Relaxed structures: Cr(110) on Sn-ended Ti2SnC(0001) (211 MAX structure)

The metal film is strained to fit the substrate, and the learned potential PET-MAD placed it. DFT then relaxed the substrate's upper half and the film's two nearest planes, with the rest of the film rigid.

The substrate's slab alone (22 C, 22 Sn and 44 Ti atoms), relaxed in r2SCAN+rVV10:
88
Lattice="-1.5781 8.1998 0 -11.0464 -2.7333 0 0 0 30.777" pbc="T T F"
Ti -11.046 -0.911 5.5
Ti -7.89 -0.911 5.5
Ti -4.734 -0.911 5.5
Ti -9.468 1.822 5.5
Ti -6.312 1.822 5.5
Ti -3.156 1.822 5.5
Ti -11.046 4.556 5.5
Ti -7.89 4.556 5.5
Ti -4.734 4.556 5.5
Ti -1.578 4.556 5.5
Ti -3.156 7.289 5.5
C -9.468 0 6.545
C -6.312 0 6.545
C -3.156 0 6.545
C 0 0 6.545
C -11.046 2.733 6.545
C -7.89 2.733 6.545
C -4.734 2.733 6.545
C -1.578 2.733 6.545
C -9.468 5.467 6.545
C -6.312 5.467 6.545
C -3.156 5.467 6.545
Ti -9.468 -1.822 7.696
Ti -11.046 0.912 7.696
Ti -7.89 0.911 7.696
Ti -4.734 0.911 7.696
Ti -1.578 0.911 7.696
Ti -9.468 3.645 7.696
Ti -6.312 3.645 7.696
Ti -3.156 3.645 7.696
Ti -7.89 6.378 7.696
Ti -4.734 6.378 7.696
Ti -1.578 6.378 7.696
Sn -11.046 -0.911 10.012
Sn -7.89 -0.911 10.012
Sn -4.734 -0.911 10.012
Sn -9.468 1.822 10.012
Sn -6.312 1.822 10.012
Sn -3.156 1.822 10.012
Sn -11.046 4.555 10.012
Sn -7.89 4.555 10.012
Sn -4.734 4.555 10.012
Sn -1.578 4.556 10.012
Sn -3.156 7.289 10.012
Ti -9.468 -1.822 12.323
Ti -11.046 0.911 12.323
Ti -7.89 0.911 12.323
Ti -4.734 0.911 12.323
Ti -1.578 0.911 12.323
Ti -9.468 3.644 12.323
Ti -6.312 3.644 12.323
Ti -3.156 3.644 12.323
Ti -7.89 6.378 12.323
Ti -4.734 6.378 12.323
Ti -1.578 6.378 12.323
C -9.469 0 13.44
C -6.312 0 13.44
C -3.156 0 13.44
C 0 0 13.44
C -11.047 2.733 13.44
C -7.891 2.733 13.44
C -4.734 2.733 13.44
C -1.578 2.733 13.44
C -9.469 5.467 13.44
C -6.312 5.467 13.44
C -3.156 5.467 13.44
Ti -11.046 -0.911 14.539
Ti -7.89 -0.911 14.539
Ti -4.734 -0.911 14.539
Ti -9.468 1.822 14.539
Ti -6.312 1.822 14.539
Ti -3.156 1.822 14.539
Ti -11.046 4.555 14.539
Ti -7.89 4.555 14.539
Ti -4.734 4.555 14.539
Ti -1.578 4.555 14.539
Ti -3.156 7.289 14.539
Sn -9.463 -1.819 17.037
Sn -11.041 0.914 17.037
Sn -7.885 0.914 17.037
Sn -4.729 0.914 17.037
Sn -1.573 0.914 17.037
Sn -9.463 3.647 17.037
Sn -6.307 3.647 17.037
Sn -3.151 3.647 17.037
Sn -7.885 6.381 17.037
Sn -4.729 6.381 17.037
Sn -1.573 6.381 17.037

The strained film alone (64 Cr atoms), relaxed in r2SCAN+rVV10:
64
Lattice="-1.5781 8.1998 0 -11.0464 -2.7333 0 0 0 30.777" pbc="T T F"
Cr -8.801 -1.634 19.306
Cr -6.04 -0.951 19.306
Cr -3.278 -0.268 19.306
Cr -10.577 0.074 19.306
Cr -0.517 0.416 19.306
Cr -7.815 0.757 19.306
Cr -5.054 1.441 19.306
Cr -2.292 2.124 19.305
Cr -9.59 2.466 19.306
Cr -6.829 3.149 19.306
Cr -4.067 3.832 19.306
Cr -11.366 4.174 19.306
Cr -1.306 4.516 19.306
Cr -8.604 4.857 19.306
Cr -5.843 5.54 19.306
Cr -3.081 6.224 19.306
Cr -10.182 -1.976 21.4
Cr -7.421 -1.293 21.4
Cr -4.659 -0.609 21.4
Cr -1.898 0.074 21.4
Cr -9.196 0.416 21.4
Cr -6.435 1.099 21.4
Cr -3.673 1.782 21.4
Cr -10.972 2.124 21.4
Cr -0.911 2.466 21.4
Cr -8.21 2.807 21.4
Cr -5.448 3.491 21.4
Cr -2.687 4.174 21.4
Cr -9.985 4.516 21.4
Cr -7.224 5.199 21.4
Cr -4.462 5.882 21.4
Cr -1.7 6.565 21.4
Cr -8.802 -1.634 23.496
Cr -6.04 -0.951 23.496
Cr -3.279 -0.268 23.496
Cr -10.577 0.074 23.496
Cr -0.517 0.416 23.496
Cr -7.815 0.757 23.496
Cr -5.054 1.441 23.496
Cr -2.292 2.124 23.496
Cr -9.591 2.466 23.496
Cr -6.829 3.149 23.496
Cr -4.068 3.832 23.496
Cr -11.366 4.174 23.496
Cr -1.306 4.516 23.496
Cr -8.604 4.857 23.496
Cr -5.843 5.54 23.496
Cr -3.081 6.224 23.496
Cr -10.183 -1.976 25.578
Cr -7.421 -1.293 25.578
Cr -4.659 -0.609 25.578
Cr -1.898 0.074 25.578
Cr -9.196 0.416 25.578
Cr -6.435 1.099 25.578
Cr -3.673 1.782 25.578
Cr -10.972 2.124 25.578
Cr -0.912 2.466 25.578
Cr -8.21 2.807 25.578
Cr -5.448 3.491 25.578
Cr -2.687 4.174 25.578
Cr -9.985 4.515 25.578
Cr -7.224 5.199 25.578
Cr -4.462 5.882 25.578
Cr -1.7 6.565 25.578

The substrate's slab alone (22 C, 22 Sn and 44 Ti atoms), relaxed in r2SCAN+rVV10:
88
Lattice="-1.5781 8.1998 0 -11.0464 -2.7333 0 0 0 30.777" pbc="T T F"
Ti -11.046 -0.911 5.5
Ti -7.89 -0.911 5.5
Ti -4.734 -0.911 5.5
Ti -9.468 1.822 5.5
Ti -6.312 1.822 5.5
Ti -3.156 1.822 5.5
Ti -11.046 4.556 5.5
Ti -7.89 4.556 5.5
Ti -4.734 4.556 5.5
Ti -1.578 4.556 5.5
Ti -3.156 7.289 5.5
C -9.468 0 6.545
C -6.312 0 6.545
C -3.156 0 6.545
C 0 0 6.545
C -11.046 2.733 6.545
C -7.89 2.733 6.545
C -4.734 2.733 6.545
C -1.578 2.733 6.545
C -9.468 5.467 6.545
C -6.312 5.467 6.545
C -3.156 5.467 6.545
Ti -9.468 -1.822 7.696
Ti -11.046 0.912 7.696
Ti -7.89 0.911 7.696
Ti -4.734 0.911 7.696
Ti -1.578 0.911 7.696
Ti -9.468 3.645 7.696
Ti -6.312 3.645 7.696
Ti -3.156 3.645 7.696
Ti -7.89 6.378 7.696
Ti -4.734 6.378 7.696
Ti -1.578 6.378 7.696
Sn -11.046 -0.911 10.012
Sn -7.89 -0.911 10.012
Sn -4.734 -0.911 10.012
Sn -9.468 1.822 10.012
Sn -6.312 1.822 10.012
Sn -3.156 1.822 10.012
Sn -11.046 4.555 10.012
Sn -7.89 4.555 10.012
Sn -4.734 4.555 10.012
Sn -1.578 4.556 10.012
Sn -3.156 7.289 10.012
Ti -9.467 -1.829 12.319
Ti -11.046 0.907 12.316
Ti -7.888 0.907 12.316
Ti -4.734 0.909 12.318
Ti -1.576 0.906 12.318
Ti -9.469 3.641 12.317
Ti -6.309 3.641 12.32
Ti -3.157 3.641 12.321
Ti -7.89 6.374 12.317
Ti -4.732 6.373 12.321
Ti -1.579 6.373 12.322
C -9.468 -0.002 13.431
C -6.313 0 13.436
C -3.155 -0.001 13.435
C -11.047 2.731 13.437
C -7.89 2.732 13.433
C -4.734 2.733 13.44
C -1.576 2.731 13.435
C -9.469 5.463 13.438
C -6.311 5.466 13.436
C -3.159 5.465 13.442
C -1.578 8.196 13.438
Ti -11.042 -0.913 14.542
Ti -7.894 -0.91 14.54
Ti -4.736 -0.909 14.54
Ti -9.468 1.819 14.538
Ti -6.315 1.826 14.545
Ti -3.153 1.822 14.542
Ti -11.047 4.555 14.547
Ti -7.892 4.555 14.54
Ti -1.58 4.552 14.544
Ti -3.156 7.292 14.549
Ti -4.739 4.558 14.551
Sn -11.041 0.915 16.967
Sn -7.885 0.921 17.038
Sn -4.739 0.883 16.98
Sn -1.584 0.945 17.006
Sn -9.458 3.635 16.99
Sn -3.159 3.624 17.016
Sn -7.904 6.357 16.987
Sn -4.727 6.404 17.027
Sn -1.579 6.371 17.047
Sn -9.479 -1.803 17.077
Sn -6.297 3.673 17.089
